Relaxed structures: amorphous Ge20S80

A learned potential made each cell by melting and quenching, and DFT then relaxed it at 0 K.

A cell of the glass, with its volume free (Ge20S80), relaxed in r2SCAN+rVV10:
100
Lattice="13.8673 0 0 0 13.8673 0 0 0 13.8673" pbc="T T T"
S 1.263 0.118 0.038
S 9.633 2.161 0.137
S 9.916 10.126 0.062
S 2.97 9.286 0.279
S 5.22 7.166 0.476
Ge 13.319 3.159 0.637
S 1.671 3.571 0.575
S 7.878 10.059 0.618
Ge 7.269 6.383 0.978
Ge 13.7 6.631 1.044
S 12.222 4.978 1.342
S 4.842 4.239 1.512
S 6.927 4.203 1.499
S 4.52 13.172 1.632
S 12.776 8.495 1.841
Ge 10.584 1.251 1.933
Ge 2.328 13.674 2
S 12.772 1.57 2.13
S 1.679 6.398 2.272
S 3.155 9.312 2.31
S 10.438 12.922 2.367
S 8.126 7.54 2.694
S 5.023 10.08 2.661
S 8.443 12.765 2.852
S 1.275 12.101 3.193
S 4.901 12.04 3.294
S 2.115 1.459 3.518
S 9.356 2.303 3.474
Ge 12.929 7.845 3.963
S 0.825 6.408 4.148
S 4.764 6.459 4.066
S 11.025 6.72 4.292
Ge 8.43 0.512 4.409
Ge 6.952 6.755 4.451
Ge 1.229 13.688 4.763
S 6.279 0.852 4.979
S 7.922 4.809 5.123
S 12.974 9.776 5.19
S 9.692 10.047 5.355
S 3.343 9.524 5.726
S 13.043 13.747 5.667
Ge 4.576 7.66 5.934
S 11.156 3.601 6.163
S 6.75 8.172 6.178
S 9.656 13.837 6.183
Ge 11.252 5.818 6.314
S 6.69 11.713 6.342
S 11.385 9.494 6.413
Ge 8.943 11.769 6.593
S 2.352 13.54 6.705
S 6.261 13.671 6.753
S 7.103 4.644 6.957
S 13.293 6.486 6.951
S 3.733 6.134 7.341
Ge 0.364 0.287 7.534
S 9.615 6.727 7.623
S 3.108 9.902 7.728
S 0.327 2.504 7.937
Ge 12.011 2.999 8.154
S 8.664 5.113 8.33
S 1.457 8.836 8.32
S 9.688 11.253 8.65
S 10.725 1.311 8.97
Ge 2.612 7.049 9.025
Ge 13.17 6.088 9.123
S 5.812 2.012 9.62
S 13.687 13.465 9.594
S 11.724 4.536 9.722
S 5.941 10.729 9.693
S 13.257 11.437 9.738
S 8.748 12.792 9.71
S 1.298 5.444 9.84
S 5.799 7.395 9.997
S 3.517 12.917 10.144
S 5.869 3.941 10.29
S 12.425 7.863 10.308
S 9.744 2.147 10.544
S 6.641 9.141 10.711
S 3.927 7.286 10.839
Ge 4.184 1.121 10.93
S 2.185 2.166 10.922
S 0.767 10.5 10.876
S 4.383 11.36 11.043
Ge 9.596 12.385 11.748
S 9.943 10.15 11.902
S 6.974 3.841 12.08
S 8.749 4.841 12.096
S 12.299 6.87 12.065
Ge 11.002 1.593 12.34
S 11.559 13.312 12.314
S 12.924 2.722 12.352
S 0.423 6.835 12.789
S 8.465 6.706 12.935
S 0.271 10.779 12.909
S 4.589 1.488 13.116
Ge 2.364 1.887 13.124
S 6.977 11.306 13.139
S 8.003 13.082 13.198
S 4.435 5.367 13.735
S 2.127 11.125 13.657

A cell of the glass, with its volume free (Ge20S80), relaxed in r2SCAN+rVV10:
100
Lattice="13.996 0 0 0 13.996 0 0 0 13.996" pbc="T T T"
S 9.709 2.153 0.118
S 3.297 5.121 0.348
S 1.341 10.918 0.257
S 7.089 0.187 0.902
S 6.552 10.376 0.933
S 7.667 2.111 0.997
S 6.89 6.699 0.975
Ge 7.963 8.645 1.238
S 11.366 8.736 1.359
S 13.221 13.523 1.57
S 1.809 2.601 1.745
S 3.655 3.69 1.724
S 9.845 5.065 1.699
S 11.564 4.008 1.967
S 1.889 11.804 2.049
S 9.852 11.926 2.122
S 0.056 12.11 2.859
Ge 10.365 9.932 2.973
S 3.077 8.442 3.077
S 2.162 1.37 3.279
S 8.515 8.719 3.366
S 8.874 4.588 3.478
S 12.392 5.079 3.521
S 10.004 1.151 3.746
S 4.939 8.267 3.895
S 5.499 6.302 4.117
Ge 9.869 12.959 4.088
S 6.447 1.568 4.545
S 1.788 4.558 4.551
S 0.313 7.411 4.648
S 1.766 8.84 4.641
Ge 10.588 5.055 4.882
S 11.293 10.156 5.021
Ge 1.191 2.449 5.06
S 11.717 12.167 5.088
S 7.977 12.308 5.082
S 13.239 1.327 5.416
S 4.696 1.283 5.547
Ge 9.54 1.879 5.825
S 7.503 2.818 5.81
S 4.853 11.614 5.831
S 4.802 5.674 5.938
S 0.857 5.852 5.873
S 10.838 7.049 5.879
S 1.163 12.365 6.172
S 10.764 3.591 6.545
S 7.421 8.366 6.549
Ge 0.479 0.339 7
Ge 5.05 13.566 6.983
S 2.056 1.928 7.054
S 4.071 10.341 7.236
Ge 8.464 12.949 7.161
S 10.158 0.388 7.378
Ge 6.261 6.645 7.366
Ge 9.171 7.203 7.35
Ge 2.448 11.732 7.883
S 8.031 5.38 7.96
S 6.832 0.027 8.204
S 8.854 11.045 8.279
S 13.508 7.491 8.422
S 12.089 10.922 8.59
S 3.171 6.775 8.656
S 3.568 13.489 8.654
S 13.315 0.134 8.895
S 5.07 7.516 9.05
S 12.712 5.757 9.187
S 9.843 8.048 9.302
Ge 11.942 8.81 9.304
S 10.381 11.593 9.51
S 1.307 10.906 9.589
S 2.371 6.102 10.387
Ge 0.469 12.858 10.353
S 10.408 3.945 10.464
S 2.76 4.085 10.677
S 13.506 2.868 11.103
S 11.497 2.364 11.154
S 5.439 1.314 11.281
Ge 12.358 6.367 11.374
S 2.196 13.863 11.396
S 7.458 1.588 11.473
S 12.397 8.593 11.5
S 3.683 9.2 11.697
S 6.025 5.253 11.799
S 7.179 8.564 11.807
S 8.01 11.9 11.815
S 10.413 5.368 11.946
S 12.918 12.295 11.861
S 4.423 11.072 12.147
Ge 4.165 4.18 12.437
Ge 6.516 10.495 12.712
S 0.022 5.737 12.764
Ge 7.965 13.862 12.826
S 4.567 2.044 13.002
S 13.765 3.7 12.957
Ge 5.928 7.125 13.001
S 1.389 0.52 13.166
S 3.862 8.014 13.345
S 10.066 0.246 13.526
Ge 0.169 12.736 13.674
S 9.838 8.919 13.971

A cell of the glass, with its volume free (Ge20S80), relaxed in r2SCAN+rVV10:
100
Lattice="14.0558 0 0 0 14.0558 0 0 0 14.0558" pbc="T T T"
S 4.03 12.897 0.23
S 10.945 6.332 0.296
S 1.384 11.36 0.844
Ge 13.523 10.285 1.04
S 7.069 1.824 1.198
S 13.149 1.78 1.232
S 4.233 5.67 1.277
Ge 1.864 7.749 1.299
Ge 8.619 11.24 1.441
S 9.547 13.287 1.365
S 2.216 5.521 1.508
S 6.44 11.529 1.815
S 13.821 8.226 1.902
S 0.382 0.419 2.068
S 10.579 5.98 2.31
S 3.482 8.797 2.416
S 12.34 11.55 2.438
Ge 7.961 0.275 2.532
S 2.128 1.384 2.534
S 11.599 2.156 2.519
S 5.792 2.625 2.595
S 7.237 7.46 2.675
S 9.54 9.846 3.011
S 12.387 5.392 3.107
S 6.604 12.799 3.424
S 12.088 3.539 3.943
S 7.881 9.094 3.871
S 6.558 6.205 4.082
S 8.718 1.347 4.345
Ge 2.706 9.573 4.346
Ge 7.136 2.922 4.389
Ge 13.218 10.919 4.429
S 1.355 11.36 4.381
S 2.114 1.704 4.568
S 3.62 4.582 4.63
S 8.096 4.93 4.718
S 12.489 8.782 4.712
S 4.697 10.526 4.791
S 1.793 3.69 4.954
S 2.078 7.837 5.566
S 12.123 12.378 5.748
S 5.744 2.504 6.123
S 11.06 8.896 6.171
S 4.805 4.323 6.283
Ge 4.951 10.019 6.919
S 12.812 1.622 6.992
S 13.532 6.313 7.027
S 1.518 13.385 6.957
S 5.625 7.903 7.114
Ge 13.363 13.5 7.245
Ge 1.878 8.678 7.635
S 9.124 1.463 7.699
Ge 12.452 8.128 7.742
S 6.509 11.396 7.693
S 3.085 10.497 7.999
S 10.847 4.368 8.105
S 14.003 9.671 8.124
Ge 11.133 2.187 8.363
S 9.214 13.629 8.501
Ge 12.858 5.077 8.772
S 3.165 1.996 8.947
Ge 2.089 0.036 8.982
S 2.544 7.102 9.081
Ge 4.756 7.526 9.118
S 0.336 3.533 9.267
S 13.083 12.803 9.357
S 11.26 7.622 9.581
S 6.527 1.701 9.729
S 5.544 5.547 9.812
Ge 6.739 10.588 9.759
S 3.724 12.938 10.016
S 7.558 5.928 10.075
S 8.863 9.938 10.085
S 0.186 0.216 10.187
Ge 4.516 0.947 10.401
S 11.311 1.684 10.524
S 12.729 6.494 10.495
Ge 9.521 0.328 10.584
S 5.251 9.144 10.607
S 1.233 4.431 10.882
S 6.799 12.299 11.222
S 7.783 1.603 11.332
S 1.06 10.828 11.329
S 13.556 9.571 11.788
Ge 8.723 11.339 11.838
S 7.767 6.696 11.956
S 10.337 12.845 11.976
S 4.208 1.588 12.54
S 0.512 3.537 12.621
S 6.02 4.174 13.06
Ge 2.285 10.333 13.147
S 4.321 11.265 13.073
S 2.322 8.1 13.206
S 12.333 10.422 13.194
S 2.89 0.219 13.29
S 7.863 5.132 13.288
S 4.606 5.599 13.266
S 11.467 4.616 13.447
S 8.755 10.014 13.626
S 13.592 4.923 13.677

A cell of the glass, with its volume free (Ge20S80), relaxed in r2SCAN+rVV10:
100
Lattice="13.9958 0 0 0 13.9958 0 0 0 13.9958" pbc="T T T"
S 10.325 8.319 0.139
S 8.903 3.792 0.283
S 1.537 8.425 0.319
S 11.817 9.727 0.308
S 0.44 6.743 0.393
S 3.309 0.378 0.535
S 7.704 5.419 0.531
S 4.961 3.614 0.941
Ge 13.937 2.374 0.977
S 1.786 5.242 0.971
S 1.07 11.577 0.964
S 11.767 2.931 1.076
S 11.668 13.008 1.681
S 11.98 4.687 2.137
Ge 11.264 10.864 2.192
S 4.769 11.632 2.373
S 6.876 1.157 2.532
Ge 3.263 13.288 2.513
S 4.549 4.571 2.705
S 1.135 12.649 2.711
S 8.003 13.443 2.844
S 9.168 10.522 2.869
S 0.513 2.293 3.145
S 5.138 8.231 3.298
S 9.301 8.543 3.345
S 11.283 13.981 3.473
S 1.934 9.653 3.686
S 12.666 10.196 3.811
Ge 12.954 3.746 3.93
S 6.221 4.246 3.872
S 0.387 6.705 3.919
Ge 4.098 10.143 3.884
S 3.475 0.651 4.253
Ge 5.676 1.008 4.444
S 4.298 7.127 4.803
Ge 2.11 7.774 4.828
S 12.672 13.336 4.829
S 8.523 13.649 4.801
S 9.598 3.529 4.959
S 13.869 5.258 5.308
S 12.045 11.456 5.344
S 11.453 2.8 5.374
S 5.729 3.027 5.44
S 8.125 6.5 5.425
Ge 9.491 8.305 5.574
S 6.651 13.377 5.647
S 4.421 10.8 5.992
S 11.539 7.68 6.189
S 8.954 4.931 6.396
S 8.69 10.169 6.521
S 1.854 8.046 7.024
Ge 3.802 9.11 7.33
S 5.571 7.802 7.772
S 10.954 0.469 8.022
S 2.393 3.3 8.035
S 0.164 0.408 8.1
Ge 11.246 7.083 8.323
S 8.432 2.628 8.455
S 1.61 13.075 8.531
S 11.62 4.904 8.607
S 5.106 0.9 8.656
Ge 8.897 9.69 8.692
S 12.202 10.112 8.78
S 12.44 13.354 8.821
S 5.599 4.571 8.98
S 9.147 7.499 8.99
Ge 4.195 2.856 9.266
S 3.639 10.093 9.348
S 12.688 8.277 9.563
Ge 9.607 1.228 9.682
Ge 5.506 8.909 9.701
S 10.541 10.815 9.759
S 7.189 10.371 9.955
Ge 7.25 3.594 10.071
Ge 1.487 3.667 10.068
S 8.318 13.431 10.051
S 2.502 13.565 10.314
S 0.794 5.77 10.437
Ge 6.343 0.378 10.472
S 13.536 2.656 10.454
Ge 12.792 4.761 10.513
S 8.402 5.21 11.025
S 3.251 3.02 11.288
S 5.223 7.63 11.54
S 10.519 1.958 11.609
S 6.603 2.213 11.709
S 1.77 12.223 11.723
S 5.284 12.836 11.709
Ge 9.855 4.033 12.213
S 11.662 5.371 12.335
S 2.244 8.884 12.413
S 8.933 8.916 12.743
S 4.277 9.068 12.669
S 8.086 11.906 13.405
S 13.761 0.7 13.503
S 6.395 12.983 13.465
Ge 1.517 13.344 13.645
S 5.843 5.041 13.742
S 7.465 9.903 13.724
S 1.321 3.678 13.776

A cell of the glass, with its volume free (Ge20S80), relaxed in r2SCAN+rVV10:
100
Lattice="14.0717 0 0 0 14.0717 0 0 0 14.0717" pbc="T T T"
S 9.123 1.033 0.307
S 9.939 6.402 0.339
Ge 2.615 0.147 0.458
S 9.065 3.066 0.754
S 4.082 1.732 1.106
S 5.44 5.482 1.4
S 10.313 9.821 1.366
S 3.415 5.036 1.535
S 12.245 3.918 1.57
S 2.367 6.795 1.669
Ge 10.992 5.715 2.174
S 5.227 9 2.212
S 5.733 12.693 2.326
S 0.005 4.211 2.438
S 2.217 13.33 2.453
S 13.86 10.359 2.588
Ge 4.216 0.254 2.812
S 7.137 8.445 2.856
Ge 11.862 9.302 2.871
Ge 9.131 3.005 2.988
S 12.489 7.142 2.991
S 8.849 12.748 3.329
S 9.37 5.136 3.604
S 1.771 6.96 3.639
S 10.791 1.68 3.68
S 7.176 2.257 3.79
S 4.277 9.815 3.82
S 6.963 12.213 3.882
S 13.768 11.689 4.13
S 0.082 3.071 4.16
S 5.202 6.292 4.43
Ge 3.575 7.828 4.638
S 6.729 7.642 4.696
Ge 9.481 0.269 4.804
S 4.195 1.233 4.815
S 10.992 10.06 4.759
S 7.772 1.484 5.61
S 13.936 4.19 5.831
S 0.304 10.73 5.825
S 4.683 13.673 5.96
S 8.168 10.188 6.093
S 11.906 4.224 6.299
S 9.686 7.144 6.302
Ge 12.509 9.556 6.321
S 3.011 12.544 6.287
S 10.653 13.302 6.422
S 13.399 7.513 6.489
S 2.884 8.149 6.759
S 3.301 4.535 6.948
S 12.163 0.509 6.964
Ge 11.607 6.323 7.054
S 6.451 10.569 7.161
S 4.738 3.185 7.525
Ge 9.477 9.022 7.537
Ge 3.938 6.515 7.843
S 1.514 1.495 7.927
S 6.151 6.748 7.86
S 11.366 10.042 8.175
Ge 2.301 13.481 8.211
S 11.523 1.631 8.556
Ge 6.384 8.856 8.593
S 0.754 12.018 8.887
Ge 3.419 2.034 8.974
S 0.319 4.737 9.218
S 11.072 6.174 9.221
S 7.713 3.873 9.375
S 8.423 8.743 9.464
S 4.073 14.021 9.481
S 6.942 1.979 9.786
S 3.29 6.857 9.94
S 4.862 9.7 10.031
S 11.643 0.452 10.233
Ge 13.012 6.136 10.269
S 13.989 8.184 10.287
Ge 2.133 5.054 10.49
S 9.815 13.612 10.49
S 3.248 3.161 10.879
Ge 0.694 12.1 11.119
Ge 8.588 1.288 11.208
S 8.396 4.431 11.192
S 6.104 10.804 11.227
S 9.944 3.071 11.423
S 0.988 0.216 11.579
S 2.242 10.591 11.744
S 12.746 11.438 11.751
S 10.631 8.748 11.881
Ge 12.83 9.204 11.878
S 12.484 5.338 12.304
S 5.773 6.675 12.31
S 1.645 5.617 12.602
S 0.116 4.272 12.751
S 7.232 8.118 12.784
S 6.148 9.815 13.043
S 7.52 0.78 13.146
S 3.934 12.808 13.386
S 0.611 0.494 13.56
S 6.063 5.087 13.563
S 2.757 11.148 13.644
S 13.295 8.395 13.93
Ge 11.049 8.277 14.003

A cell of the glass, with its volume free (Ge20S80), relaxed in r2SCAN+rVV10:
100
Lattice="13.8367 0 0 0 13.8367 0 0 0 13.8367" pbc="T T T"
S 7.982 1.298 0.169
S 0.382 12.611 0.21
S 11.318 9.209 0.522
S 7.918 7.347 0.602
Ge 9.065 9.259 0.556
S 2.009 6.72 0.709
S 1.288 8.648 0.745
S 5.016 5.386 0.993
Ge 0.483 0.768 1.258
S 6.726 2.391 1.295
S 9.658 4.28 1.428
S 12.847 5.197 1.362
Ge 3.232 9.509 1.426
S 3.258 11.734 1.609
S 12.316 1.196 2.118
S 10.987 5.666 2.135
S 3.655 1.279 2.421
S 8.51 10.267 2.476
Ge 11.579 9.197 2.739
S 1.745 0.735 3.108
S 4.03 8.645 3.366
S 12.774 10.943 3.471
S 8.997 0.342 3.617
S 9.529 8.874 3.592
S 12.773 7.62 3.793
S 6.065 11.981 3.858
Ge 12.97 2.274 3.986
S 0.51 4.097 3.97
S 4.627 1.16 4.203
S 2.479 7.758 4.341
S 10.991 3.148 4.651
S 6.364 6.14 4.817
S 4.59 13.043 4.819
Ge 13.432 9.397 4.975
Ge 7.803 12.868 4.964
S 2.137 3.621 5.067
Ge 10.142 1.202 5.326
S 6.17 4.186 5.433
S 13.52 0.923 5.707
S 9.899 6.467 5.726
S 1.708 9.121 5.668
S 9.299 11.397 5.735
S 11.846 13.591 5.736
S 7.025 9.035 6.202
Ge 7.812 6.912 6.363
S 6.991 0.416 6.524
S 12.193 10.049 6.75
S 13.148 6.232 6.933
S 2.223 12.419 6.987
S 1.448 3.589 7.054
S 8.82 1.133 7.169
S 8.228 10.379 7.166
Ge 5.655 4.634 7.574
Ge 10.986 6.004 7.634
S 3.686 11.123 7.719
S 3.69 5.747 7.83
S 2.26 1.894 7.851
S 11.92 2.8 7.872
S 4.295 7.677 8.015
S 7.348 5.917 8.327
S 0.695 12.1 8.274
S 10.287 3.998 8.417
S 5.529 2.605 8.532
S 0.237 7.258 8.454
Ge 12.485 8.815 8.595
S 10.257 12.311 9.031
S 10.629 7.653 9.082
S 12.226 1.415 9.338
S 3.602 2.552 9.256
Ge 3.131 11.246 9.919
S 13.665 4.581 10.071
S 1.537 12.808 10.054
Ge 4.108 8.16 10.206
S 5.778 9.713 10.176
S 8.785 13.092 10.255
S 12.864 10.053 10.423
S 2.247 9.294 10.631
Ge 10.877 10.997 10.747
Ge 13.234 2.583 10.981
S 5.021 11.379 11.12
S 9.168 9.563 11.208
S 4.164 6.213 11.338
S 9.92 0.141 11.692
S 1.27 1.638 11.891
S 0.419 5.455 11.852
S 4.75 2.8 12.111
S 7.692 4.549 12.182
S 10.754 6.375 12.339
S 11.054 12.402 12.497
S 11.769 2.906 12.624
S 6.648 0.144 12.671
S 8.224 10.521 12.745
S 4.857 0.93 13.018
Ge 12.38 5.021 13.015
Ge 4.015 6.861 13.477
Ge 6.076 3.893 13.559
Ge 9.054 5.642 13.57
S 4.747 8.939 13.703
S 2.382 12.358 13.693
S 1.367 2.391 13.78
